Relaxed structures from a DFT study of interstitial H near the interface of SiO2 on the polar faces of 4H-SiC

They can include metastable forms and reference structures, such as a clean host or a free molecule. Learned potentials proposed many of the starting structures, and made any amorphous part.

A periodic cell (C91H9O63Si120, charge +1), relaxed in r2SCAN:
283
Lattice="11.0972 0 0 -0.4268 11.089 0 -0.8096 0.6209 25.9901" pbc="T T T"
C 4.053 4.647 0.496
C 4.923 1.644 0.636
C 3.164 7.639 0.619
C 7.95 1.053 0.725
C 1.877 2.393 0.748
C 0.963 5.313 0.717
C 6.151 6.876 0.692
C 8.273 9.035 0.703
C 2.309 10.57 0.748
C 10.843 0.121 0.753
C 10.004 3.062 0.771
C 7.023 3.902 0.768
C 9.174 6.077 0.806
C 0.176 8.299 0.795
C 5.295 9.826 0.775
Si 3.615 2.91 1.228
Si 2.745 5.864 1.163
Si 6.588 2.187 1.342
Si 5.731 5.142 1.289
Si 4.87 8.097 1.33
Si 1.886 8.828 1.338
Si 7.025 10.332 1.265
Si 1.45 0.674 1.373
Si 0.596 3.59 1.374
Si 8.727 4.328 1.383
Si -0.234 6.595 1.428
Si 7.846 7.33 1.352
Si 9.979 9.509 1.377
Si 4.026 11.053 1.357
Si 9.623 1.376 1.485
C 2.741 5.855 3.116
C 6.583 2.162 3.227
C 3.61 2.909 3.153
C 5.718 5.123 3.188
C 7.865 7.329 3.23
C 4.868 8.083 3.211
C 1.895 8.817 3.224
C 7.024 10.323 3.184
C 4.024 11.047 3.233
C 1.459 0.679 3.251
C 9.591 1.399 3.319
C 0.608 3.62 3.251
C 8.725 4.367 3.254
C -0.232 6.583 3.281
C 9.991 9.533 3.254
Si 5.299 3.398 3.836
Si 2.33 4.137 3.813
Si 4.438 6.352 3.818
Si 1.486 7.083 3.845
Si 6.582 8.582 3.832
Si 6.161 0.44 3.855
Si 3.174 1.19 3.85
Si 0.199 1.907 3.912
Si 8.288 2.643 3.883
Si 10.434 4.855 3.885
Si 7.428 5.604 3.85
Si 9.572 7.815 3.884
Si 3.597 9.318 3.86
Si 0.609 10.038 3.875
Si 8.716 10.762 3.892
C 6.158 0.429 5.748
C 5.301 3.392 5.737
C 2.331 4.137 5.726
C 7.43 5.607 5.742
C 4.442 6.355 5.723
C 1.482 7.085 5.741
C 6.579 8.577 5.732
C 3.172 1.185 5.753
C 0.189 1.909 5.787
C 8.285 2.643 5.764
C 10.431 4.861 5.764
C 9.573 7.819 5.766
C 3.596 9.316 5.754
C 0.61 10.041 5.769
C 8.713 10.767 5.773
Si 1.47 0.681 6.398
Si 9.567 1.407 6.382
Si 6.574 2.15 6.373
Si 3.601 2.905 6.381
Si 0.628 3.64 6.376
Si 8.716 4.373 6.369
Si 5.718 5.123 6.357
Si 2.751 5.856 6.377
Si -0.228 6.59 6.368
Si 7.853 7.339 6.36
Si 4.873 8.079 6.367
Si 1.896 8.81 6.385
Si 9.999 9.544 6.395
Si 7.003 10.29 6.391
Si 4.025 11.038 6.385
C 8.718 4.372 8.249
C 5.714 5.125 8.243
C -0.226 6.596 8.246
C 7.849 7.346 8.238
C 1.466 0.684 8.29
C 9.564 1.405 8.257
C 6.569 2.141 8.258
C 3.6 2.9 8.283
C 0.631 3.642 8.257
C 2.746 5.855 8.277
C 4.874 8.077 8.265
C 1.894 8.811 8.278
C 9.998 9.549 8.281
C 7.002 10.293 8.285
C 4.022 11.034 8.285
Si 10.025 3.121 8.85
Si 6.979 3.872 8.838
Si 9.149 6.128 8.828
Si 7.861 0.932 8.914
Si 4.87 1.666 8.935
Si 1.897 2.415 8.921
Si 4.021 4.623 8.915
Si 1.039 5.361 8.908
Si 6.151 6.845 8.889
Si 3.175 7.58 8.914
Si 0.184 8.315 8.9
Si 8.283 9.06 8.903
Si 5.296 9.798 8.919
Si 2.318 10.537 8.913
Si -0.677 11.28 8.907
C 10.035 3.11 10.714
C 6.969 3.863 10.693
C 9.146 6.134 10.68
C 7.862 0.937 10.828
C 1.893 2.423 10.832
C 4.023 4.625 10.826
C 1.036 5.358 10.822
C 6.151 6.844 10.791
C 3.178 7.582 10.824
C 0.178 8.31 10.795
C 8.281 9.059 10.802
C 5.295 9.798 10.829
C 2.312 10.539 10.806
C -0.683 11.289 10.803
C 4.865 1.665 10.869
Si 8.717 4.37 11.109
Si 1.457 0.69 11.411
Si 5.756 5.107 11.395
Si -0.273 6.576 11.401
Si 7.867 7.314 11.395
Si 1.881 8.813 11.419
Si 9.998 9.557 11.401
Si 7.005 10.293 11.443
Si 9.571 1.44 11.452
Si 6.59 2.178 11.452
Si 3.587 2.916 11.497
Si 0.588 3.637 11.455
Si 2.748 5.858 11.454
Si 4.886 8.074 11.465
Si 4.007 11.013 11.476
C 8.721 4.354 12.835
C 1.46 0.692 13.277
C 5.798 5.095 13.284
C -0.302 6.549 13.309
C 7.883 7.287 13.299
C 1.861 8.81 13.3
C 9.998 9.573 13.277
C 7.004 10.293 13.338
C 9.566 1.467 13.437
C 6.603 2.19 13.393
C 0.548 3.642 13.414
C 2.765 5.872 13.365
C 4.9 8.068 13.419
C 4.003 10.995 13.406
C 3.567 2.936 13.466
Si 7.62 5.453 13.811
Si 8.339 2.894 13.89
Si 10.178 4.808 13.861
Si 4.533 6.31 13.929
Si 1.403 7.085 13.9
Si 9.579 7.829 13.861
Si 0.599 10.056 13.887
Si 8.712 10.794 13.938
Si 6.153 0.441 13.965
Si 3.15 1.166 13.96
Si 0.203 1.894 13.987
Si 5.331 3.426 13.97
Si 2.231 4.208 14.041
Si 6.644 8.541 13.973
Si 3.538 9.233 14.027
C 8.703 4.421 15.161
H 1.25 7.162 15.35
O 9.522 7.966 15.498
O 0.657 10.223 15.547
O 6.035 0.439 15.589
O 2.947 1.052 15.603
O 5.485 3.631 15.611
O 4.748 6.171 15.57
O 6.965 8.584 15.615
O 8.717 10.54 15.578
O 0.405 1.682 15.662
O 1.981 4.489 15.667
O 3.294 8.967 15.662
Si 8.466 9.027 16.137
Si 1.512 0.573 16.188
H 8.685 4.462 16.248
Si 5.161 4.923 16.53
Si 6.199 0.765 17.14
H 10.364 1.747 17.087
Si 2.377 5.133 17.101
O 2.407 6.757 17.127
Si 3.092 8.223 17.088
O 7.417 1.801 17.332
O 3.858 4.576 17.435
O 6.25 5.294 17.667
O 4.565 8.139 17.734
O 8.717 8.979 17.715
O 4.855 1.457 17.758
O 1.202 11.505 17.811
O 6.049 10.428 17.888
O 9.992 1.529 17.955
O 2.17 9.111 18.137
O 1.475 4.578 18.329
Si 8.586 2.163 18.388
O 8.708 3.782 18.525
Si 5.553 9.061 18.593
O 8.912 6.497 18.697
Si 1.381 10.29 18.845
Si 8.359 8.001 18.943
Si 4.528 2.247 19.131
O 6.748 8.109 19.101
O 2.958 2.585 19.306
Si 5.864 5.056 19.262
O 5.463 3.497 19.43
Si 8.684 5.088 19.484
Si 1.86 3.722 19.659
H 4.816 5.95 19.743
O 0.049 10.042 19.674
O 8.141 1.459 19.783
O 4.673 9.535 19.877
O 7.211 5.236 20.143
O 0.52 2.996 20.214
O 4.918 1.177 20.296
O 9.033 8.591 20.279
O 2.419 10.704 20.29
O 9.8 4.894 20.631
Si 4.166 10.773 20.706
Si 10.049 9.692 20.844
O 2.423 4.671 20.871
H 1.87 11.209 20.912
Si 8.666 1.198 21.283
Si -0.526 3.634 21.3
O 9.25 11.01 21.312
O 9.514 2.504 21.725
O 1.046 6.724 21.746
O -0.22 9.047 22.069
O 7.355 0.96 22.219
Si 1.65 5.275 22.177
O 4.617 10.63 22.224
O 0.405 4.247 22.494
Si 0.189 7.647 22.767
Si 5.663 11.553 23.116
O 9.952 6.818 23.195
O 2.533 5.534 23.501
O 5.178 1.573 23.798
O 1.14 7.934 24.043
O 8.831 4.473 24.082
O 4.101 3.715 24.209
O 2.609 1.594 24.346
O 9.743 2.037 24.304
O 5.074 6.01 24.301
O 3.932 8.207 24.258
O 6.664 8.275 24.264
O 2.372 10.133 24.305
O 8.713 10.376 24.323
O 6.181 10.69 24.348
O -0.007 11.26 24.313
Si 9.576 5.893 24.468
Si 3.677 5.192 24.608
Si 4.057 2.224 24.75
Si 5.315 7.531 24.818
Si 2.439 8.58 24.767
Si 7.327 9.674 24.851
Si 1.488 11.333 24.905
Si 9.626 11.637 24.885
Si 8.785 3.137 25.037
O 7.423 2.163 25.31
O -0.104 5.69 25.273
O 8.527 6.776 25.343
H 0.984 3.026 25.643
H 6.246 4.511 25.664
H -0.656 8.875 25.69
H 4.449 10.456 25.673

A periodic cell (C91H9O63Si120, charge -1), relaxed in r2SCAN:
283
Lattice="11.0972 0 0 -0.4268 11.089 0 -0.8096 0.6209 25.9901" pbc="T T T"
C 4.037 4.636 0.503
C 3.149 7.627 0.621
C 7.936 1.043 0.73
C 4.898 1.641 0.664
C 0.949 5.3 0.721
C 6.135 6.864 0.693
C 8.252 9.03 0.682
C 10.826 0.116 0.756
C 1.862 2.386 0.759
C 9.989 3.052 0.782
C 7.01 3.891 0.771
C 9.163 6.069 0.804
C 0.162 8.291 0.793
C 5.282 9.821 0.771
C 2.296 10.56 0.754
Si 3.599 2.904 1.237
Si 2.732 5.857 1.158
Si 6.571 2.177 1.341
Si 5.715 5.133 1.283
Si 7.833 7.325 1.334
Si 4.855 8.088 1.318
Si 1.876 8.819 1.332
Si 7.013 10.322 1.254
Si 1.436 0.662 1.368
Si 0.581 3.581 1.377
Si 8.717 4.32 1.379
Si -0.246 6.588 1.422
Si 9.96 9.502 1.359
Si 4.009 11.043 1.356
Si 9.611 1.366 1.486
C 2.734 5.847 3.12
C 6.578 2.155 3.231
C 3.601 2.904 3.164
C 5.712 5.115 3.188
C 7.86 7.323 3.223
C 4.862 8.076 3.208
C 1.889 8.808 3.225
C 9.983 9.524 3.247
C 7.018 10.315 3.181
C 4.018 11.038 3.237
C 1.452 0.672 3.253
C 9.585 1.391 3.324
C 0.601 3.612 3.258
C 8.719 4.361 3.255
C -0.236 6.575 3.28
Si 3.168 1.182 3.85
Si 5.294 3.391 3.836
Si 2.323 4.131 3.816
Si 7.423 5.599 3.844
Si 4.433 6.345 3.814
Si 1.482 7.076 3.842
Si 6.577 8.575 3.825
Si 6.156 0.432 3.852
Si 0.194 1.899 3.913
Si 8.283 2.637 3.882
Si 10.43 4.848 3.883
Si 9.567 7.808 3.876
Si 3.591 9.309 3.857
Si 0.603 10.029 3.869
Si 8.711 10.754 3.888
C 6.16 0.423 5.747
C 5.303 3.387 5.738
C 2.332 4.132 5.73
C 7.432 5.602 5.738
C 4.444 6.349 5.721
C 1.483 7.079 5.741
C 6.58 8.571 5.728
C 3.174 1.178 5.754
C 0.191 1.903 5.789
C 8.287 2.638 5.764
C 10.433 4.856 5.764
C 9.575 7.813 5.762
C 3.597 9.309 5.753
C 0.611 10.035 5.767
C 8.714 10.76 5.771
Si 1.472 0.675 6.398
Si 9.57 1.401 6.381
Si 6.577 2.144 6.372
Si 3.603 2.899 6.381
Si 0.63 3.635 6.377
Si 8.719 4.368 6.367
Si 5.721 5.118 6.355
Si 2.753 5.851 6.377
Si -0.225 6.585 6.366
Si 7.856 7.334 6.356
Si 4.876 8.073 6.364
Si 1.898 8.804 6.384
Si 10.001 9.538 6.393
Si 7.007 10.284 6.389
Si 4.028 11.032 6.384
C 8.727 4.368 8.245
C 5.723 5.121 8.239
C -0.216 6.592 8.243
C 7.859 7.342 8.233
C 1.475 0.68 8.288
C 9.573 1.401 8.254
C 6.577 2.136 8.256
C 3.609 2.896 8.281
C 0.64 3.638 8.256
C 2.755 5.852 8.276
C 4.883 8.074 8.26
C 1.903 8.807 8.275
C 10.007 9.545 8.278
C 7.011 10.289 8.281
C 4.031 11.031 8.281
Si 6.99 3.868 8.836
Si 9.16 6.125 8.828
Si 7.871 0.927 8.915
Si 4.879 1.663 8.937
Si 1.906 2.412 8.924
Si 10.036 3.116 8.851
Si 4.03 4.619 8.916
Si 1.049 5.357 8.911
Si 6.163 6.841 8.885
Si 3.186 7.576 8.914
Si 0.195 8.311 8.902
Si 8.294 9.056 8.903
Si 5.306 9.795 8.919
Si 2.329 10.533 8.915
Si -0.668 11.276 8.908
C 10.053 3.106 10.712
C 6.988 3.86 10.686
C 9.165 6.132 10.676
C 7.88 0.934 10.824
C 1.908 2.422 10.829
C 4.039 4.622 10.822
C 1.053 5.355 10.821
C 6.17 6.841 10.779
C 3.196 7.58 10.818
C 0.196 8.307 10.792
C 8.298 9.057 10.797
C 5.312 9.797 10.821
C 2.329 10.537 10.801
C -0.667 11.286 10.799
C 4.882 1.664 10.864
Si 8.735 4.367 11.108
Si 1.474 0.688 11.414
Si 5.774 5.105 11.39
Si -0.255 6.575 11.408
Si 7.885 7.311 11.395
Si 1.901 8.812 11.423
Si 10.016 9.555 11.404
Si 7.023 10.292 11.446
Si 9.588 1.437 11.46
Si 6.609 2.176 11.454
Si 3.602 2.915 11.504
Si 0.605 3.634 11.464
Si 2.767 5.857 11.459
Si 4.909 8.071 11.462
Si 4.026 11.012 11.48
C 8.746 4.352 12.831
C 1.482 0.692 13.267
C 5.822 5.093 13.265
C -0.277 6.55 13.31
C 7.909 7.284 13.289
C 1.89 8.811 13.296
C 10.024 9.571 13.271
C 7.027 10.294 13.332
C 9.589 1.465 13.436
C 6.626 2.19 13.383
C 0.57 3.639 13.417
C 2.791 5.875 13.362
C 4.935 8.066 13.393
C 4.029 10.997 13.396
C 3.588 2.936 13.465
Si 7.642 5.452 13.805
Si 8.361 2.894 13.892
Si 10.2 4.808 13.863
Si 4.565 6.314 13.923
Si 1.431 7.09 13.911
Si 9.602 7.831 13.866
Si 0.628 10.059 13.893
Si 8.736 10.789 13.945
Si 6.176 0.443 13.975
Si 3.169 1.16 13.967
Si 0.231 1.885 14.008
Si 5.356 3.426 13.964
Si 6.674 8.542 13.977
Si 3.579 9.229 14.023
Si 2.251 4.215 14.054
C 8.722 4.424 15.155
H 1.281 7.17 15.359
O 4.817 6.177 15.546
O 9.542 7.963 15.492
O 0.689 10.224 15.533
O 6.062 0.454 15.587
O 2.963 1.044 15.594
O 5.533 3.641 15.589
O 7.002 8.584 15.604
O 3.405 8.945 15.629
O 8.743 10.533 15.57
O 0.432 1.668 15.662
O 1.991 4.521 15.664
Si 1.54 0.556 16.238
H 8.701 4.467 16.241
Si 8.498 9.025 16.171
Si 5.204 4.927 16.522
Si 6.248 0.795 17.15
Si 2.423 5.172 17.103
O 2.531 6.784 17.089
Si 3.204 8.271 17.11
H 10.396 1.753 17.22
O 7.46 1.859 17.261
O 3.891 4.564 17.386
O 6.284 5.306 17.649
O 4.907 1.501 17.74
O 8.776 9.002 17.721
O 1.654 0.433 17.826
O 4.679 8.198 17.758
O 6.132 10.469 17.881
O 2.251 9.181 18.015
O 9.963 1.559 18.06
O 1.515 4.643 18.328
Si 8.558 2.261 18.391
O 8.732 3.884 18.444
Si 5.66 9.117 18.665
O 8.98 6.562 18.756
Si 1.479 10.295 18.914
Si 4.546 2.252 19.138
Si 8.508 8.107 19.059
O 6.87 8.175 19.145
O 2.982 2.638 19.237
Si 5.89 5.078 19.251
O 5.462 3.532 19.415
Si 8.713 5.143 19.482
O 0.088 9.783 19.464
Si 1.874 3.73 19.641
H 4.842 5.99 19.7
O 7.989 1.685 19.785
O 4.835 9.601 19.953
O 7.23 5.258 20.131
O 0.515 3.025 20.151
O 2.477 10.688 20.157
O 4.931 1.199 20.289
O 9.226 8.668 20.336
O 9.77 4.836 20.659
Si 4.019 10.794 20.651
O 2.427 4.654 20.883
Si -0.86 9.982 20.878
Si 8.524 1.204 21.242
O 8.786 10.867 21.181
Si -0.535 3.562 21.277
H -0.065 11.194 21.287
O 9.539 2.408 21.71
O 1.03 6.689 21.756
O -0.246 9.051 22.149
O 7.213 1.129 22.233
Si 1.615 5.239 22.169
O 4.471 10.696 22.209
O 0.394 4.185 22.484
Si 0.162 7.654 22.736
Si 5.566 11.551 23.058
O 9.954 6.768 23.195
O 2.501 5.485 23.511
O 5.152 1.516 23.919
O 8.791 4.465 24.106
O 1.126 7.869 24.059
O 4.105 3.698 24.241
O 9.749 2.045 24.321
O 5.052 5.991 24.31
O 3.914 8.189 24.268
O 6.661 8.232 24.281
O 2.359 10.114 24.332
O 8.688 10.383 24.334
O 6.147 10.638 24.252
O -0.03 11.232 24.347
O 2.562 1.606 24.39
Si 9.575 5.873 24.46
Si 3.652 5.174 24.599
Si 2.407 8.553 24.748
Si 4.019 2.209 24.778
Si 5.296 7.515 24.811
Si 7.295 9.671 24.805
Si 1.468 11.316 24.894
Si 9.606 11.633 24.873
Si 8.772 3.125 25.039
O 7.422 2.141 25.325
O -0.118 5.633 25.29
O 8.548 6.774 25.352
H 0.975 3.02 25.654
H 6.232 4.498 25.667
H -0.661 8.864 25.687
H 4.44 10.456 25.668

A periodic cell (C91H9O63Si120, net moment 1 μB), relaxed in r2SCAN:
283
Lattice="11.0972 0 0 -0.4268 11.089 0 -0.8096 0.6209 25.9901" pbc="T T T"
C 4.051 4.642 0.495
C 4.923 1.642 0.638
C 3.161 7.632 0.616
C 7.951 1.048 0.725
C 1.876 2.389 0.748
C 0.962 5.308 0.716
C 6.148 6.87 0.689
C 8.266 9.034 0.69
C 2.308 10.567 0.749
C 10.84 0.119 0.753
C 10.004 3.058 0.773
C 7.023 3.897 0.766
C 9.174 6.073 0.803
C 0.173 8.296 0.791
C 5.294 9.823 0.772
Si 3.616 2.905 1.224
Si 2.744 5.86 1.16
Si 6.587 2.182 1.337
Si 5.729 5.137 1.283
Si 7.844 7.328 1.341
Si 4.868 8.092 1.322
Si 1.886 8.825 1.332
Si 7.024 10.328 1.259
Si 1.449 0.668 1.368
Si 0.596 3.586 1.372
Si 8.728 4.324 1.379
Si -0.235 6.592 1.424
Si 9.973 9.506 1.366
Si 4.024 11.05 1.352
Si 9.623 1.372 1.483
C 2.741 5.85 3.115
C 1.459 0.675 3.249
C 6.585 2.158 3.225
C 3.61 2.905 3.153
C 5.719 5.119 3.184
C 7.866 7.326 3.224
C 4.869 8.079 3.206
C 1.896 8.812 3.221
C 9.99 9.528 3.248
C 7.025 10.319 3.181
C 4.025 11.043 3.231
C 9.592 1.395 3.319
C 0.609 3.616 3.251
C 8.726 4.363 3.252
C -0.231 6.579 3.278
Si 3.175 1.185 3.846
Si 5.3 3.394 3.832
Si 2.331 4.133 3.811
Si 7.429 5.601 3.844
Si 4.439 6.348 3.813
Si 1.487 7.079 3.841
Si 6.582 8.578 3.826
Si 6.162 0.436 3.851
Si 0.201 1.903 3.91
Si 8.289 2.64 3.88
Si 10.436 4.851 3.881
Si 9.572 7.811 3.878
Si 3.597 9.314 3.855
Si 0.609 10.033 3.87
Si 8.717 10.758 3.888
C 6.161 0.425 5.745
C 5.304 3.388 5.734
C 2.334 4.133 5.725
C 7.433 5.603 5.737
C 4.445 6.351 5.719
C 1.484 7.081 5.738
C 6.581 8.573 5.727
C 3.175 1.18 5.75
C 0.192 1.905 5.785
C 8.288 2.639 5.761
C 10.434 4.857 5.761
C 9.575 7.815 5.761
C 3.598 9.311 5.751
C 0.612 10.037 5.765
C 8.715 10.763 5.77
Si 1.472 0.676 6.396
Si 9.57 1.403 6.379
Si 6.577 2.146 6.37
Si 3.604 2.901 6.378
Si 0.631 3.636 6.374
Si 8.719 4.369 6.366
Si 5.72 5.119 6.354
Si 2.753 5.852 6.375
Si -0.225 6.586 6.365
Si 7.856 7.335 6.356
Si 4.875 8.075 6.364
Si 1.898 8.806 6.382
Si 10.001 9.54 6.392
Si 7.006 10.286 6.388
Si 4.028 11.034 6.382
C 8.722 4.367 8.244
C 5.718 5.121 8.238
C -0.222 6.592 8.242
C 7.853 7.342 8.233
C 1.47 0.68 8.286
C 9.568 1.401 8.253
C 6.572 2.137 8.254
C 3.604 2.896 8.279
C 0.635 3.638 8.253
C 2.75 5.852 8.274
C 4.878 8.074 8.26
C 1.898 8.807 8.274
C 10.002 9.545 8.277
C 7.005 10.289 8.281
C 4.026 11.031 8.28
Si 10.03 3.117 8.848
Si 6.984 3.868 8.835
Si 9.153 6.124 8.825
Si 7.865 0.928 8.912
Si 4.874 1.662 8.935
Si 1.901 2.411 8.921
Si 4.025 4.619 8.914
Si 1.044 5.357 8.908
Si 6.155 6.841 8.886
Si 3.18 7.576 8.913
Si 0.189 8.311 8.899
Si 8.288 9.056 8.901
Si 5.3 9.794 8.918
Si 2.323 10.533 8.912
Si -0.673 11.276 8.905
C 10.041 3.106 10.71
C 6.976 3.859 10.687
C 9.152 6.13 10.675
C 7.869 0.933 10.824
C 1.898 2.42 10.828
C 4.029 4.62 10.822
C 1.042 5.354 10.819
C 6.157 6.84 10.784
C 3.183 7.578 10.82
C 0.184 8.306 10.79
C 8.286 9.056 10.797
C 5.3 9.794 10.824
C 2.318 10.535 10.801
C -0.677 11.285 10.798
C 4.871 1.661 10.865
Si 8.723 4.365 11.106
Si 1.463 0.686 11.411
Si 5.762 5.103 11.392
Si -0.267 6.572 11.4
Si 7.872 7.31 11.392
Si 1.887 8.81 11.421
Si 10.004 9.553 11.399
Si 7.011 10.29 11.442
Si 9.578 1.436 11.454
Si 6.596 2.174 11.451
Si 3.592 2.912 11.499
Si 0.594 3.632 11.457
Si 2.755 5.854 11.456
Si 4.892 8.071 11.465
Si 4.012 11.009 11.479
C 8.729 4.35 12.831
C 1.467 0.688 13.269
C 5.805 5.091 13.274
C -0.295 6.545 13.304
C 7.891 7.282 13.29
C 1.868 8.807 13.296
C 10.007 9.569 13.27
C 7.011 10.29 13.332
C 9.575 1.463 13.434
C 6.61 2.187 13.386
C 0.555 3.636 13.412
C 2.773 5.869 13.363
C 4.91 8.065 13.409
C 4.01 10.991 13.402
C 3.573 2.931 13.463
Si 7.626 5.449 13.806
Si 8.346 2.89 13.888
Si 10.185 4.804 13.858
Si 4.544 6.309 13.928
Si 1.411 7.084 13.902
Si 9.586 7.826 13.855
Si 0.608 10.056 13.891
Si 8.72 10.789 13.936
Si 6.158 0.439 13.968
Si 3.154 1.157 13.966
Si 0.216 1.885 13.997
Si 5.338 3.422 13.966
Si 2.237 4.205 14.045
Si 6.652 8.538 13.97
Si 3.547 9.227 14.035
C 8.709 4.418 15.156
H 1.25 7.159 15.349
O 9.528 7.96 15.488
O 0.662 10.224 15.539
O 6.043 0.448 15.585
O 2.949 1.039 15.598
O 5.501 3.632 15.599
O 4.782 6.173 15.559
O 6.978 8.578 15.605
O 8.725 10.534 15.57
O 0.42 1.672 15.66
O 1.983 4.489 15.663
O 3.319 8.955 15.654
Si 8.477 9.023 16.139
Si 1.523 0.558 16.227
H 8.689 4.458 16.242
Si 5.176 4.921 16.525
Si 6.207 0.761 17.147
H 10.383 1.76 17.096
Si 2.389 5.142 17.1
O 2.437 6.758 17.095
Si 3.069 8.256 17.112
O 7.429 1.803 17.314
O 3.869 4.574 17.413
O 6.265 5.29 17.656
O 8.749 8.975 17.707
O 1.642 0.428 17.828
O 4.867 1.462 17.751
O 4.53 8.193 17.79
O 6.072 10.418 17.864
O 9.995 1.535 17.953
O 2.072 9.112 18.06
O 1.488 4.595 18.327
Si 8.588 2.166 18.383
O 8.712 3.787 18.519
Si 5.571 9.079 18.635
O 8.94 6.493 18.697
Si 8.383 8 18.939
Si 1.466 10.333 18.936
O 6.77 8.075 19.041
Si 4.538 2.225 19.148
O 2.974 2.61 19.28
Si 5.868 5.05 19.252
O 5.472 3.495 19.414
Si 8.687 5.091 19.484
O 0.051 10.028 19.644
Si 1.866 3.716 19.65
H 4.816 5.947 19.721
O 8.137 1.464 19.773
O 4.853 9.568 19.984
O 7.212 5.245 20.134
O 0.501 3.02 20.182
O 2.5 10.667 20.16
O 4.951 1.176 20.299
O 9.038 8.599 20.276
O 9.78 4.886 20.65
Si 4.049 10.773 20.672
Si 10.08 9.707 20.814
O 2.42 4.661 20.876
Si 8.65 1.179 21.273
Si -0.535 3.618 21.291
O 9.235 10.999 21.304
O 9.505 2.488 21.723
O 1.041 6.713 21.747
H 1.386 1.061 21.869
O -0.239 9.043 22.072
O 7.335 0.942 22.208
Si 1.638 5.261 22.171
O 4.505 10.674 22.224
O 0.396 4.231 22.492
Si 0.184 7.652 22.751
Si 5.609 11.531 23.065
O 9.955 6.81 23.195
O 2.52 5.524 23.503
O 5.208 1.578 23.829
O 1.132 7.928 24.041
O 8.825 4.47 24.089
O 4.096 3.709 24.215
O 9.76 2.042 24.309
O 5.071 5.997 24.303
O 3.927 8.19 24.259
O 6.669 8.254 24.269
O 2.381 10.126 24.326
O 8.697 10.386 24.323
O 6.149 10.66 24.302
O -0.011 11.238 24.331
O 2.608 1.595 24.365
Si 9.582 5.888 24.462
Si 3.668 5.186 24.599
Si 4.063 2.215 24.745
Si 5.312 7.521 24.811
Si 2.433 8.57 24.758
Si 7.306 9.678 24.827
Si 1.49 11.326 24.897
Si 9.622 11.634 24.879
Si 8.791 3.131 25.035
O 7.438 2.149 25.315
O -0.102 5.674 25.276
O 8.539 6.773 25.345
H 0.985 3.021 25.643
H 6.245 4.505 25.662
H -0.655 8.87 25.686
H 4.451 10.455 25.67
